Relaxed surfaces of TeAl2O6 (P-31m)

Miller indices refer to the conventional cell with roughly a = 4.8 Å, c = 4.2 Å. A slab's termination, or an adsorbate's site, needn't be the most stable one. Unless it was free, the lattice is the bulk crystal's, which may come from another functional.

A (11-20) slab (10 Al, 30 O and 5 Te atoms), relaxed in r2SCAN:
45
Lattice="4.2363 0 0 0 8.2551 0 0 0 25.3928" pbc="T T F"
O 1.61 0 6.9
O 0.899 2.764 7.067
O 0.899 5.491 7.067
Al 1.924 1.39 7.852
Al 1.924 6.865 7.852
Te 0.101 4.128 8.04
O 3.045 2.77 8.617
O 3.045 5.485 8.617
O 3.214 0 8.705
O 1.088 1.412 9.506
O 1.088 6.843 9.506
O 1.084 4.128 9.633
Te 4.223 0 10.295
Al 2.136 2.727 10.322
Al 2.136 5.528 10.322
O 3.147 1.399 11.123
O 3.154 4.128 11.071
O 3.147 6.856 11.123
O 1.092 0 11.897
O 1.096 2.744 11.904
O 1.096 5.511 11.904
Al 2.118 1.374 12.696
Te 0 4.128 12.696
Al 2.118 6.881 12.696
O 3.144 0 13.495
O 3.141 2.744 13.489
O 3.141 5.511 13.489
O 1.089 1.399 14.269
O 1.082 4.128 14.321
O 1.089 6.856 14.269
Te 0.013 0 15.098
Al 2.1 2.727 15.071
Al 2.1 5.528 15.071
O 3.152 4.128 15.76
O 3.148 1.412 15.887
O 3.148 6.843 15.887
O 1.022 0 16.688
O 1.192 2.77 16.776
O 1.192 5.485 16.776
Te 4.135 4.128 17.353
Al 2.312 1.39 17.541
Al 2.312 6.865 17.541
O 3.337 2.764 18.326
O 3.337 5.491 18.326
O 2.626 0 18.493

A (11-22) slab (14 Al, 42 O and 7 Te atoms), relaxed in r2SCAN:
63
Lattice="6.3767 0 0 0 8.2551 0 0 0 24.2541" pbc="T T F"
O 4.855 0 7.078
O 4.695 2.071 7.057
O 4.695 6.184 7.057
O 0.84 0 7.427
Te 2.88 0 7.378
Al 6.226 1.438 7.64
O 0.946 2.778 7.567
O 0.946 5.477 7.567
Al 6.226 6.817 7.64
O 3.009 4.128 8.544
O 2.904 1.359 8.731
O 2.904 6.896 8.731
Al 4.202 2.713 8.848
Al 4.202 5.542 8.848
Te 1.061 4.128 8.853
O 5.436 4.128 8.938
O 5.508 1.366 9.301
O 5.508 6.889 9.301
O 1.165 0 10.283
O 1.163 2.774 10.287
O 1.163 5.481 10.287
Al 2.435 1.397 10.537
Al 2.435 6.858 10.537
Te 5.622 0 10.63
O 3.717 2.762 10.741
O 3.717 5.493 10.741
O 3.698 0 10.802
O 5.767 4.128 11.835
O 5.759 1.404 11.934
O 5.759 6.851 11.934
Al 0.659 2.778 12.127
Te 3.848 4.128 12.127
Al 0.659 5.477 12.127
O 1.936 1.404 12.32
O 1.936 6.851 12.32
O 1.928 4.128 12.419
O 3.997 0 13.452
O 3.978 2.762 13.513
O 3.978 5.493 13.513
Te 2.073 0 13.624
Al 5.26 1.397 13.718
Al 5.26 6.858 13.718
O 0.154 0 13.971
O 0.155 2.774 13.967
O 0.155 5.481 13.967
O 2.187 1.366 14.953
O 2.187 6.889 14.953
O 2.259 4.128 15.316
Al 3.493 2.713 15.407
Te 0.257 4.128 15.401
Al 3.493 5.542 15.407
O 4.791 1.359 15.523
O 4.791 6.896 15.523
O 4.686 4.128 15.71
Al 1.469 1.438 16.614
Al 1.469 6.817 16.614
O 0.372 2.778 16.687
O 0.372 5.477 16.687
O 0.479 0 16.827
Te 4.815 0 16.876
O 2.84 0 17.176
O 3 2.071 17.197
O 3 6.184 17.197

A (11-21) slab (20 Al, 60 O and 10 Te atoms), relaxed in r2SCAN:
90
Lattice="8.2551 0 0 0 9.7211 0 0 0 24.6449" pbc="T T F"
Te 0 0.024 7.244
O 4.128 2.734 7.421
O 0 7.865 7.667
O 1.355 3.145 7.956
O 6.9 3.145 7.956
O 2.733 7.924 7.953
O 5.522 7.924 7.953
Al 2.777 2.029 8.211
Al 5.478 2.029 8.211
O 0 5.5 8.227
O 4.128 0.504 8.262
O 1.454 0.563 8.28
O 6.801 0.563 8.28
Al 1.424 6.753 8.305
Al 6.831 6.753 8.305
O 2.559 5.417 8.374
O 5.696 5.417 8.374
Te 0 3.704 9.148
Te 4.128 8.51 9.117
O 0 1.905 10.01
O 2.75 1.971 10.046
O 5.505 1.971 10.046
O 4.128 6.737 10.008
O 1.351 6.854 10.124
O 6.905 6.854 10.124
Al 2.742 5.476 10.184
Al 5.513 5.476 10.184
Al 1.395 0.683 10.269
Al 6.86 0.683 10.269
O 4.128 4.191 10.348
O 0 9.128 10.347
O 2.741 9.116 10.433
O 5.515 9.116 10.433
O 1.348 4.252 10.453
O 6.907 4.252 10.453
Te 4.128 2.518 11.299
Te 0 7.407 11.348
O 1.388 0.793 12.13
O 6.867 0.793 12.13
O 2.751 5.624 12.082
O 5.504 5.624 12.082
O 4.128 0.797 12.15
O 0 5.669 12.202
Al 1.363 4.391 12.337
Al 6.893 4.391 12.337
Al 2.765 9.21 12.308
Al 5.49 9.21 12.308
O 4.128 7.931 12.443
O 0 3.082 12.495
O 2.74 3.086 12.515
O 5.515 3.086 12.515
O 1.376 7.976 12.563
O 6.879 7.976 12.563
Te 0 1.361 13.346
Te 4.128 6.194 13.297
O 1.387 4.484 14.212
O 6.868 4.484 14.212
O 2.78 9.348 14.192
O 5.475 9.348 14.192
O 4.128 4.473 14.298
O 0 9.41 14.297
Al 2.732 3.196 14.376
Al 5.523 3.196 14.376
O 2.777 6.747 14.521
O 5.478 6.747 14.521
Al 1.386 8.125 14.461
Al 6.87 8.125 14.461
O 1.378 1.908 14.599
O 6.877 1.908 14.599
O 4.128 1.975 14.635
O 0 6.864 14.637
Te 4.128 0.176 15.497
Te 0 5.091 15.528
Al 2.704 6.848 16.339
Al 5.552 6.848 16.339
O 1.568 8.183 16.271
O 6.687 8.183 16.271
Al 1.351 1.85 16.434
Al 6.904 1.85 16.434
O 2.674 3.316 16.365
O 5.582 3.316 16.365
O 0 3.376 16.383
O 4.128 8.1 16.418
O 2.772 0.734 16.688
O 5.483 0.734 16.688
O 1.394 5.676 16.692
O 6.861 5.676 16.692
O 4.128 5.735 16.978
O 0 1.145 17.223
Te 4.128 3.856 17.401

A (10-12) slab (12 Al, 36 O and 6 Te atoms), relaxed in r2SCAN with the first 21 atoms held:
54
Lattice="4.7661 0 0 0 9.2786 0 0 0 25.2817" pbc="T T F"
Al 2.383 1.677 10.614
O 3.165 3.37 10.899
O 3.984 8.039 10.957
Al 0 0.453 11.242
O 0.8 2.137 11.532
O 1.583 6.806 11.589
Te 0 3.868 11.87
O 3.183 0.931 12.151
O 3.966 5.6 12.208
Al 0 7.284 12.498
O 1.601 4.367 12.841
O 0.782 8.976 12.783
Al 2.383 6.059 13.126
O 3.183 7.743 13.416
O 3.966 3.133 13.474
Te 2.383 0.196 13.755
O 0.8 6.537 14.035
O 1.583 1.928 14.093
Al 2.383 3.611 14.383
O 3.984 0.694 14.726
O 3.165 5.304 14.668
O 4.068 2.17 6.474
O 4.416 6.393 7.048
O 0.651 0.261 7.548
O 1.456 4.645 7.842
Al 4.707 7.966 7.777
Te 0.003 1.939 8.124
O 3.088 8.248 8.392
O 3.935 3.682 8.463
Al 4.762 5.381 8.54
O 1.654 2.382 8.964
O 0.832 7.056 9.054
Al 2.355 4.179 9.343
O 3.192 5.821 9.547
O 3.936 1.184 9.681
Te 2.397 7.541 9.986
O 1.562 0.018 10.307
O 0.779 4.573 10.281
Al 4.73 2.4 15.074
O 1.559 8.747 15.326
O 0.943 4.064 15.502
Te 4.752 5.83 15.687
O 3.232 3.044 15.842
O 3.916 7.534 16.073
Al 4.677 9.202 16.311
O 0.61 1.594 16.665
O 1.591 6.168 16.705
Al 2.258 7.9 16.79
Al 2.497 4.234 16.951
O 3.962 5.188 17.249
O 3.16 0.233 17.403
O 0.908 8.605 17.739
Te 1.701 1.267 18.218
O 2.116 3.154 18.266

A (10-12) slab (24 Al, 72 O and 12 Te atoms), relaxed in r2SCAN:
108
Lattice="9.5322 0 0 4.7661 9.2786 0 0 0 25.6246" pbc="T T F"
O 5.074 2.792 6.947
O 11.017 7.419 6.88
Te 3.916 6.602 7.412
O 4.4 8.437 7.434
O 8.93 8.919 7.455
Al 4.827 1.248 7.72
O 8.085 4.394 7.843
O 3.198 4.649 7.814
O 5.506 5.57 8.109
Te 9.689 7.334 8.153
O 6.417 0.974 8.411
O 1.558 1.068 8.437
Al 4.726 3.841 8.397
O 10.257 5.486 8.419
Al 9.567 0.207 8.793
Al 9.406 3.813 8.869
O 7.926 6.903 8.872
O 8.748 2.06 8.965
O 3.891 2.203 8.972
Al 7.085 5.211 9.112
O 12.552 6.779 9.085
O 6.318 3.487 9.439
Al 11.882 5.063 9.399
O 11.069 3.43 9.546
O 10.387 8.103 9.744
Te 7.105 1.769 9.947
O 5.586 8.272 9.859
Te 2.368 1.702 9.988
O 3.985 4.65 10.234
O 12.839 9.267 10.191
O 8.653 4.673 10.297
O 8.016 9.276 10.308
Al 7.122 7.647 10.525
Al 11.958 7.583 10.631
O 6.334 5.935 10.736
O 11.099 5.89 10.893
O 5.549 1.248 10.963
O 0.77 1.252 11.02
Al 9.539 8.81 11.281
Al 4.824 8.764 11.416
O 3.965 7.12 11.545
O 8.701 7.137 11.454
O 3.18 2.468 11.587
O 7.921 2.462 11.574
Te 4.787 5.381 11.788
Te 9.482 5.405 11.841
O 5.591 3.663 12.165
O 10.318 3.675 12.183
O 6.417 8.326 12.221
O 11.153 8.387 12.161
Al 4.77 1.997 12.501
Al 9.528 2.001 12.519
O 4.026 0.298 12.794
O 8.724 0.317 12.804
O 3.191 4.898 12.82
O 7.889 4.917 12.831
Al 2.387 3.214 13.105
Al 7.145 3.218 13.123
O 1.598 1.539 13.441
O 10.264 6.167 13.404
O 6.324 1.551 13.46
O 5.528 6.106 13.464
Te 7.199 9.088 13.783
Te 11.894 9.112 13.837
O 8.735 2.746 14.037
O 3.994 2.752 14.051
O 12.717 7.373 14.08
Al 11.857 5.729 14.209
O 7.98 7.356 14.171
Al 7.142 5.683 14.344
O 11.145 3.962 14.605
O 6.366 3.966 14.661
O 5.582 8.603 14.732
O 10.348 8.558 14.888
Al 4.723 6.91 14.993
Al 9.559 6.846 15.1
O 3.262 0.541 15.328
O 8.665 5.217 15.316
O 7.93 0.564 15.39
O 3.842 5.226 15.434
Te 9.547 3.512 15.637
Te 4.81 3.445 15.677
O 11.095 6.221 15.766
O 6.295 6.39 15.88
O 10.378 1.784 16.079
Al 9.565 0.151 16.226
O 5.597 1.728 16.185
Al 4.83 0.004 16.512
O 4.129 7.714 16.539
O 8.024 3.012 16.653
O 3.168 3.154 16.66
Al 2.509 1.402 16.755
Al 11.881 5.007 16.832
O 8.756 7.59 16.752
Al 7.19 1.374 17.228
O 10.357 4.146 17.188
O 5.498 4.24 17.214
O 6.424 9.007 17.206
Te 6.993 7.159 17.471
O 11.176 8.923 17.516
O 8.717 0.566 17.81
O 3.83 0.82 17.782
Al 7.088 3.967 17.905
O 7.751 5.574 18.17
O 12.281 6.056 18.19
Te 12.765 7.891 18.213
O 6.841 2.422 18.678
O 5.664 7.074 18.744
